Relaxed structures from a DFT study of the 180° domain wall on (11-20) in wurtzite AlN

They can include metastable forms and reference structures, such as a clean host or a free molecule. Learned potentials proposed many of the starting structures, and made any amorphous part.

The unit cell (AlN), relaxed in r2SCAN+rVV10:
{"group": "P6_3mc", "cell": {"a": 3.259, "c": 4.805}, "sites": [["Al", "2b", "1/3", "2/3", 0.0515], ["N", "2b", "1/3", "2/3", 0.4485]]}

The unit cell (AlN), relaxed in LDA:
{"group": "P6_3mc", "cell": {"a": 3.243, "c": 4.756}, "sites": [["Al", "2b", "1/3", "2/3", 0.0503], ["N", "2b", "1/3", "2/3", 0.4497]]}

The unit cell (AlN), relaxed in HSE06:
{"group": "P6_3mc", "cell": {"a": 3.26, "c": 4.795}, "sites": [["Al", "2b", "1/3", "2/3", 0.0511], ["N", "2b", "1/3", "2/3", 0.4489]]}

The unit cell (AlN), relaxed in r2SCAN:
{"group": "P6_3mc", "cell": {"a": 3.262, "c": 4.816}, "sites": [["Al", "2b", "1/3", "2/3", 0.0518], ["N", "2b", "1/3", "2/3", 0.4482]]}

The unit cell (AlN), relaxed in PBEsol:
{"group": "P6_3mc", "cell": {"a": 3.269, "c": 4.796}, "sites": [["Al", "2b", "1/3", "2/3", 0.0504], ["N", "2b", "1/3", "2/3", 0.4496]]}
